Relaxed structures: amorphous Si31Zr24Al23Ba22 oxide

A learned potential made each cell by melting and quenching, and DFT then relaxed it at 0 K.

A cell of the glass, with its volume free (Al8Ba8O62Si12Zr9), relaxed in r2SCAN+rVV10:
99
Lattice="11.1439 0 0 0 11.1439 0 0 0 11.1439" pbc="T T T"
O 1.645 0.039 0.07
O 3.778 9.092 0.129
Al 4.576 2.731 0.382
O 3.848 6.308 0.432
O 10.102 1.225 0.518
O 7.774 5.901 0.456
O 0.652 8.294 0.485
O 8.395 3.238 0.555
O 0.992 2.855 0.745
Zr 4.81 10.716 0.843
Si 6.947 7.146 1.08
Al 0.617 1.065 1.158
O 8.042 8.282 1.544
O 1.574 5.385 1.583
Ba 10.324 6.449 1.657
O 4.878 1.576 1.821
Zr 1.533 9.258 1.81
Si 1.617 3.821 1.895
Al 2.996 6.323 1.995
O 3.253 3.458 2.134
O 0.032 10.73 2.061
O 5.887 9.943 2.24
O 3.245 10.651 2.267
O 6.09 6.817 2.405
O 2.869 7.927 2.511
Al 7.495 9.52 2.717
O 8.469 10.932 2.681
O 1.474 1.463 2.809
Ba 7.66 2.386 3.047
O 5.668 4.17 3.238
O 0.763 3.759 3.334
O 0.298 8.38 3.294
Zr 3.474 1.177 3.405
Al 10.058 11.069 3.36
Si 4.08 4.104 3.491
O 3.451 5.575 3.564
O 10.196 1.682 3.722
O 8.146 5.098 3.728
Al 6.499 5.684 3.672
Si 0.551 2.237 3.982
Ba 4.399 8.853 4.179
O 7.365 8.926 4.355
O 3.707 3.039 4.623
O 3.999 0.169 4.917
O 10.348 10.346 4.896
O 10.357 6.439 4.964
Al 9.166 5.184 5.145
O 5.801 6.327 5.143
Zr 10.852 8.39 5.181
O 1.285 1.947 5.359
O 10.112 3.811 5.719
Ba 1.406 4.978 5.912
Si 7.641 9.201 5.914
O 6.234 2.198 6.125
O 7.559 10.855 6.19
O 1.346 8.497 6.316
O 9.011 8.602 6.494
O 8.082 5.085 6.572
Si 5.424 7 6.554
O 3.907 7.551 6.585
O 6.395 8.38 6.711
Ba 10.723 0.727 6.948
Si 7.143 1.105 6.926
Ba 3.595 1.591 7.056
O 8.353 2.109 7.382
Zr 6.607 3.93 7.392
O 5.679 5.887 7.729
O 0.48 3.41 7.755
Zr 9.701 3.905 7.758
Zr 2.498 8.315 7.968
O 10.247 5.833 8.084
O 6.27 0.612 8.232
O 4.964 3.497 8.352
O 2.511 4.767 8.51
Ba 7.966 7.134 8.604
O 2.623 10.18 8.745
O 1.127 7.309 8.86
O 1.753 1.484 9.04
O 7.712 4.314 9.101
O 0.041 10.604 9.109
O 3.98 7.277 9.282
Si 11.011 6.459 9.424
Zr 4.142 4.982 9.491
O 10.104 2.819 9.601
Si 1.501 11.1 9.565
Zr 1.266 3.467 9.651
Si 6.494 0.608 9.853
O 7.97 1.249 10.11
O 9.863 7.315 10.158
O 0.331 5.18 10.308
O 5.161 1.315 10.515
O 3.222 3.461 10.598
O 6.446 10.331 10.592
Si 9.187 2.164 10.754
Si 4.354 7.671 10.815
Al 7.352 4.374 10.858
O 6.001 7.63 10.972
Ba 9.666 9.796 11.004
O 5.659 4.057 11.086

A cell of the glass, with its volume free (Al8Ba8O60Si11Zr9), relaxed in r2SCAN+rVV10:
96
Lattice="11.1352 0 0 0 11.1352 0 0 0 11.1352" pbc="T T T"
O 4.666 0.503 0.168
Zr 0.742 9.876 0.153
Al 0.352 6.484 0.338
Zr 6.823 0.768 0.365
O 10.686 8.122 0.471
O 10.171 3.267 0.617
Ba 4.168 3.413 0.595
O 2.606 9.838 0.647
O 6.318 6.016 0.714
O 8.648 0.094 0.771
O 1.907 6.723 1.035
O 4.969 8.296 0.976
Zr 10.148 1.325 1.185
O 6.643 2.479 1.592
O 10.379 5.984 1.632
Si 5.357 6.859 1.657
O 8.347 7.759 1.651
Zr 4.299 10.225 1.839
Si 9.902 7.537 1.879
O 0.105 10.725 1.917
Ba 8.129 4.748 1.962
O 4.081 5.797 1.979
O 6.211 11.08 2.23
O 0.715 2.028 2.28
Si 2.475 5.932 2.322
O 1.956 4.332 2.35
O 3.252 0.53 2.82
O 9.115 1.687 2.934
O 10.554 8.204 3.142
O 5.894 7.084 3.211
Si 1.082 3.28 3.265
Ba 8.738 9.958 3.303
Zr 1.262 0.38 3.458
Zr 6.537 1.72 3.52
O 4.118 9.008 3.508
O 2.299 6.41 3.817
O 4.807 2.68 3.867
O 10.845 3.77 3.982
O 2.04 2.429 4.312
Si 5.29 8.201 4.263
Al 9.495 2.603 4.384
Al 3.678 1.34 4.544
O 7.832 3.293 4.565
O 5.182 0.376 4.676
O 6.505 9.231 4.667
O 11.003 10.913 4.667
O 7.607 0.47 4.971
Ba 4.039 4.884 5.002
Ba 0.969 8.143 4.998
O 2.503 11.005 5.132
Si 6.346 10.68 5.434
O 4.928 7.454 5.652
O 9.961 1.995 5.918
O 6.386 5.221 5.995
O 9.756 6.776 5.979
O 9.241 9.414 6.06
Al 7.271 3.753 6.219
O 3.61 1.726 6.462
Zr 10.194 0.128 6.575
O 6.201 2.414 6.775
Al 6.146 6.76 6.771
Si 9.071 7.97 6.794
Ba 10.78 4.699 7.012
O 6.087 10.522 6.994
Zr 2.328 0.018 7.123
O 0.742 9.707 7.214
O 7.549 7.648 7.314
Si 4.715 2.433 7.433
O 1.225 7.102 7.496
O 8.315 3.872 7.598
O 0.767 1.088 7.706
O 4.193 3.978 7.653
O 8.921 0.228 8.069
O 5.19 6.458 8.232
Si 0.454 8.333 8.153
O 9.944 8.14 8.256
Zr 7.041 0.515 8.391
O 3.31 10.469 8.705
O 4.924 1.548 8.776
Si 4.763 5.008 8.867
O 10.862 3.068 9.246
Al 7.659 3.669 9.216
Al 0.779 1.68 9.388
O 6.043 4.242 9.456
O 1.025 8.705 9.626
Al 3.765 0.648 9.8
Ba 3.484 7.852 9.842
O 2.442 1.78 9.91
O 7.461 2.011 9.867
O 6.739 10.486 9.927
O 3.65 5.236 9.978
O 8.77 4.657 10.159
O 0.142 5.38 10.202
Ba 7.694 7.866 10.247
Si 10.29 4.099 10.363
O 0.08 0.531 10.558

A cell of the glass, with its volume free (Al10Ba8O63Si11Zr9), relaxed in r2SCAN+rVV10:
101
Lattice="11.3665 0 0 0 11.3665 0 0 0 11.3665" pbc="T T T"
Si 1.874 9.19 0.427
O 10.228 10.422 0.39
O 2.118 3.367 0.633
Ba 2.407 5.902 0.638
O 5.088 6.286 0.632
O 0.693 8.098 0.719
O 3.272 8.574 0.829
Al 8.777 9.741 1.103
O 1.602 10.637 1.139
O 10.47 5.776 1.337
O 9.469 1.609 1.448
Zr 0.025 0.437 1.573
O 3.619 1.694 1.622
Ba 6.47 2.297 1.67
Ba 4.547 10.618 1.83
O 9.184 8.173 1.907
Si 2.394 2.645 2.051
Si 5.241 6.844 2.135
O 5.711 8.395 2.317
Zr 11.115 7.46 2.373
O 1.015 1.945 2.548
O 7.761 10.193 2.483
O 6.577 6.228 2.903
O 3.874 6.556 2.936
O 1.048 6.152 3.132
Zr 7.569 8.236 3.104
O 2.79 3.772 3.165
Ba 10.697 4.003 3.267
O 10.597 11.093 3.291
O 1.347 8.744 3.378
O 8.084 3.395 3.537
O 5.811 0.884 3.773
O 5.274 4.176 4.035
O 8.752 6.323 4.174
Zr 2.51 7.327 4.216
Zr 7.155 4.81 4.404
O 10.469 8.213 4.406
Ba 8.289 0.836 4.463
Si 3.755 3.89 4.466
Zr 0.291 10.056 4.56
O 7.931 8.545 5.131
O 1.903 10.977 5.139
Si 9.241 7.511 5.202
Al 5.085 1.332 5.285
O 3.716 2.518 5.323
O 3.179 5.166 5.389
O 3.563 8.625 5.381
O 0.896 4.006 5.724
O 1.285 6.811 5.824
O 9.588 3.985 6.045
Al 3.155 10.188 6.051
O 11.114 1.448 6.233
O 6.293 2.27 6.188
Si 1.724 5.309 6.207
O 4.502 11.296 6.206
O 10.688 10.161 6.353
O 7.149 5.076 6.482
Al 10.971 3.165 6.621
O 9.559 6.884 6.638
Al 8.869 5.246 6.984
Si 10.507 0.21 7.149
O 8.932 0.583 7.224
Ba 6.161 9.315 7.228
Ba 2.285 1.621 7.381
O 2.388 10.108 7.689
Zr 6.061 3.383 7.819
O 1.79 5.36 7.829
Ba 0.165 8.095 8.211
O 0.148 3.33 8.262
O 11.264 0.139 8.573
Al 8.032 1.07 8.638
O 7.609 2.755 8.661
O 8.931 5.338 8.705
O 6.735 11.326 8.667
O 4.776 2.05 8.763
O 7.488 7.843 8.922
Si 1.18 4.335 9.003
O 5.901 5.256 9.099
Al 7.459 6.108 9.237
O 9.5 9.748 9.174
Si 2.84 10.401 9.242
O 4.445 10.148 9.263
Al 5.267 0.38 9.455
O 2.492 3.522 9.464
O 2.72 0.577 9.768
Si 8.578 8.617 9.903
O 0.423 5.334 10.04
O 1.831 9.428 10.124
Al 10.347 11.104 10.056
O 8.956 0.973 10.169
O 9.676 7.464 10.278
Zr 3.617 2.319 10.815
Zr 9.82 5.495 10.84
Al 5.873 5.151 10.92
O 11.224 1.278 11.005
O 9.532 3.514 10.996
O 7.601 5.635 10.975
O 5.19 0.876 11.119
O 7.78 9.266 11.137
Si 9.748 1.98 11.249
O 5.059 3.674 11.299

A cell of the glass, with its volume free (Al8Ba9O63Si12Zr9), relaxed in r2SCAN+rVV10:
101
Lattice="11.3701 0 0 0 11.3701 0 0 0 11.3701" pbc="T T T"
O 9.697 1.623 0.014
O 7.009 2.3 0.559
O 3.681 10.855 0.558
Zr 5.88 7.658 0.693
O 0.599 8.375 0.847
O 3.245 4.113 0.944
Ba 9.416 7.135 1.003
Al 8.589 2.324 1.174
O 2.284 1.551 1.379
O 9.271 3.931 1.429
O 0.394 3.759 1.51
O 6.787 6.024 1.559
O 7.122 8.95 1.695
Al 2.026 3.222 1.83
Ba 4.952 1.925 1.899
O 4.329 8.268 1.942
Ba 1.702 10.353 2.227
Si 10.523 4.252 2.453
O 8.739 1.308 2.647
O 10.51 5.765 2.966
Al 6.375 5.422 3.129
O 5.199 4.168 3.427
Si 4.036 7.637 3.369
Al 7.673 8.942 3.354
O 2.56 3.11 3.529
O 2.92 6.492 3.496
O 8.807 7.641 3.514
O 6.355 0.388 3.684
O 10.382 3.436 3.848
Si 7.938 0.425 3.873
O 11.283 0.737 3.879
O 5.384 6.787 3.925
O 8.618 10.34 3.911
Al 9.93 1.818 3.978
O 3.813 0.72 4.171
O 7.643 5.035 4.253
O 3.597 8.904 4.38
O 6.341 9.056 4.531
Si 3.062 2.059 4.7
Zr 3.769 5.004 4.671
Zr 9.281 6.066 4.718
O 8.59 1.368 5.052
O 1.033 10.156 5.12
Zr 5.14 10.61 5.105
Si 0.642 0.365 5.263
O 1.789 1.476 5.58
O 3.897 3.07 5.648
O 1.917 5.209 5.684
Al 2.408 9.193 5.672
O 10.955 6.837 5.913
O 8.113 7.342 5.948
Zr 6.178 7.393 6.006
Ba 6.851 3.173 6.164
O 4.793 5.821 6.227
Si 1.085 6.388 6.399
Ba 9.658 9.333 6.43
O 6.365 11.346 6.43
O 10.954 0.543 6.489
O 1.99 7.759 6.541
O 3.297 10.454 6.479
O 9.184 4.823 6.613
O 5.353 9.014 6.962
Ba 2.238 3.432 7.838
O 4.025 1.396 7.891
O 0.765 5.731 7.883
Al 6.266 10.296 7.855
Al 3.017 11.365 7.908
Si 11.202 0.714 8.12
Zr 10.1 5.673 8.083
O 6.532 6.875 8.112
O 1.451 0.661 8.337
O 6.185 2.779 8.635
Ba 3.867 7.112 8.576
O 9.186 7.378 8.603
O 7.567 9.344 8.559
O 10.664 2.118 8.677
O 10.502 10.737 8.688
Si 5.196 1.58 9.031
Si 7.623 7.742 8.966
O 5.973 0.127 9.096
O 3.294 10.539 9.42
O 3.489 4.725 9.605
O 0.601 7.957 9.729
O 9.862 4.644 9.796
O 4.356 1.791 10.426
O 1.361 2.697 10.378
Zr 11.095 9.713 10.385
Ba 6.621 4.468 10.479
O 7.363 7.351 10.526
Zr 10.789 3.01 10.553
O 5.313 9.118 10.592
Zr 2.432 1.038 10.834
Si 3.848 9.77 10.755
O 2.88 8.464 10.871
Si 3.29 5.214 11.13
Si 1.479 7.651 11.078
O 1.886 6.099 11.243
Ba 7.472 10.901 11.158
O 0.925 11.081 11.15
O 4.589 6.206 11.285
O 9.485 9.497 11.31

A cell of the glass, with its volume free (Al8Ba8O62Si12Zr9), relaxed in r2SCAN+rVV10:
99
Lattice="11.4623 0 0 0 11.4623 0 0 0 11.4623" pbc="T T T"
Al 6.256 10.356 0.254
Al 2.516 4.196 0.371
O 9.663 4.386 0.385
O 0.784 7.022 0.392
O 4.647 9.77 0.375
O 0.751 0.711 0.726
O 0.787 4.33 0.732
Si 3.358 8.871 0.658
Ba 8.18 7.289 1.098
Al 0.754 10.478 1.095
Ba 3.87 0.845 1.194
O 3.724 7.461 1.34
O 2.329 9.802 1.473
O 3.355 4.833 1.774
O 6.553 10.838 1.899
Al 0.239 6.728 2.008
Al 9.422 4.501 2.101
O 7.745 5.114 2.334
O 10.522 8.064 2.296
Si 3.255 6.317 2.395
O 8.921 10.283 2.625
O 0.001 10.5 2.733
O 10.654 5.49 2.759
O 1.733 6.583 2.927
O 8.831 3.049 3.005
Si 10.28 9.449 3.04
Si 7.318 10.008 3.041
O 6.026 3.041 3.06
O 7.156 8.427 3.159
Si 7.358 3.889 3.38
O 3.617 1.165 3.744
O 4.264 6.504 3.698
Ba 10.195 1.082 4.014
O 6.931 10.692 4.467
Zr 4.672 2.492 4.572
Ba 0.857 4.607 4.59
O 10.036 9.309 4.641
O 3.591 4.224 4.732
O 7.396 4.479 4.873
Si 3.845 5.778 5.088
Ba 7.481 7.032 5.353
O 6.372 1.692 5.486
O 0.491 2.093 5.588
Ba 2.227 11.436 5.608
Si 7.007 0.235 5.719
O 2.48 6.38 5.726
O 0.983 8.846 5.677
Si 10.853 8.826 5.966
O 8.59 0.432 6.051
O 4.991 5.987 6.246
O 10.275 7.353 6.347
O 3.666 2 6.388
O 3.988 9.087 6.396
O 6.123 11.042 6.937
Ba 7.999 3.259 7.036
Zr 2.376 8.035 6.97
O 11.303 4.523 7.059
O 10.565 9.975 7.085
Al 0.25 2.778 7.215
Al 5.378 9.471 7.357
O 6.803 8.491 7.638
O 10.185 2.112 7.728
O 3.606 4.318 7.734
Si 3.364 2.715 7.813
Si 4.491 5.673 7.83
Zr 9.558 0.242 7.933
O 8.495 5.741 7.975
Zr 10.568 6.143 8.049
O 1.773 2.424 8.204
O 3.577 6.912 8.325
O 1.894 9.677 8.289
O 0.83 7.355 8.358
O 5.894 5.42 8.548
O 7.69 1.089 8.606
O 4.493 2.078 8.808
Zr 5.773 0.597 8.936
O 4.761 10.178 8.874
O 11.347 0.141 9.108
Si 7.394 5.409 9.206
O 9.912 7.848 9.221
Zr 8.011 8.522 9.276
Zr 11.275 9.528 9.26
O 9.126 10.261 9.288
Al 3.104 10.004 9.519
O 7.671 3.917 9.678
O 11.317 5.358 9.879
Zr 1.714 6.714 10.194
O 7.505 6.68 10.183
O 2.727 0.025 10.272
Zr 1.224 1.383 10.381
O 11.063 2.754 10.389
O 2.868 5.251 10.493
O 2.822 8.562 10.576
O 6.142 0.44 10.867
Ba 8.506 2.035 11.013
O 7.325 9.22 11.01
Si 11.105 4.224 11.062
O 0.073 9.655 11.16
O 2.644 2.57 11.26

A cell of the glass, with its volume free (Al10Ba8O63Si11Zr9), relaxed in r2SCAN+rVV10:
101
Lattice="11.2949 0 0 0 11.2949 0 0 0 11.2949" pbc="T T T"
O 10.146 6.046 0.237
Ba 8.67 8.415 0.233
O 7.8 1.019 0.656
O 11.093 9.05 0.778
O 6.501 9.645 0.824
O 4.258 3.371 1.16
Ba 1.022 6.901 1.162
O 4.566 7.546 1.241
Zr 5.857 0.093 1.535
Al 8.03 4.227 1.455
O 0.777 0.102 1.604
O 9.591 3.427 1.73
Si 11.016 10.15 1.912
O 2.199 2.118 2.017
Al 5.596 8.706 2.008
O 9.609 10.934 2.162
Zr 8.814 1.453 2.431
Si 3.626 2.724 2.493
O 7.153 2.998 2.465
O 7.722 5.649 2.45
Ba 5.153 5.509 2.581
Si 1.106 1.189 2.76
O 9.352 7.683 2.786
O 4.928 10.094 2.806
O 4.664 1.599 3.035
O 0.819 4.868 3.046
O 11.039 2.034 3.077
Al 10.704 3.827 3.101
O 6.662 7.876 3.139
O 7.107 0.454 3.19
Si 8.046 6.98 3.369
O 0.191 9.576 3.379
O 3.387 3.788 3.703
O 1.621 0.564 4.161
Zr 6.316 2.038 4.225
Al 1.964 4.65 4.402
O 9.852 4.372 4.497
O 8.525 1.857 4.607
Ba 11.039 7.268 4.744
Al 0.487 10.635 4.725
O 2.385 6.241 4.987
O 8.189 6.758 5.004
O 5.162 6.198 5.149
O 6.906 3.846 5.234
Ba 6.047 9.581 5.32
O 10.463 0.132 5.546
O 1.234 3.656 5.646
Al 8.662 3.779 5.584
O 5.724 1.031 5.827
Si 9.217 1.07 5.902
Al 3.725 6.891 5.896
O 3.568 8.693 5.94
O 1.075 9.565 5.92
Al 5.73 4.857 6.086
Ba 2.796 1.719 6.479
O 9.628 2.482 6.622
O 4.513 3.734 6.631
O 8.179 0.239 6.81
Si 2.331 9.189 6.865
O 0.011 5.946 7.027
O 9.721 8.29 6.973
O 8.851 4.752 7.082
Zr 8.491 6.859 7.093
Zr 11.203 3.792 7.164
O 6.705 7.786 7.471
O 4.167 6.738 7.601
O 1.729 7.926 7.72
Zr 6.402 0.8 7.856
O 6.268 5.291 7.857
O 2.455 10.442 7.881
O 5.146 10.588 8.039
O 0.762 2.366 8.077
Si 0.987 6.57 8.13
Al 5.149 3.534 8.24
Ba 10.743 10.214 8.213
O 6.797 2.851 8.269
Si 5.63 6.825 8.256
O 1.95 5.295 8.494
O 4.553 1.854 8.75
Zr 8.186 4.031 9.214
O 8.794 6.379 9.221
O 10.387 4.406 9.338
O 0.135 6.934 9.484
Zr 3.777 10.826 9.517
O 7.222 0.148 9.552
O 4.242 4.274 9.561
O 8.892 2.227 9.833
O 5.589 7.115 9.829
Si 2.8 5.006 9.861
Si 10.199 5.924 9.954
O 2.403 0.986 10.137
Si 8.416 0.767 10.426
O 3.566 9.146 10.403
O 9.717 11.118 10.401
Ba 0.118 2.158 10.646
Zr 3.699 2.38 10.649
O 2.09 3.833 10.717
O 2.962 6.37 10.688
Al 4.234 7.603 10.815
O 7.576 4.387 11.052
O 4.712 0.68 11.255
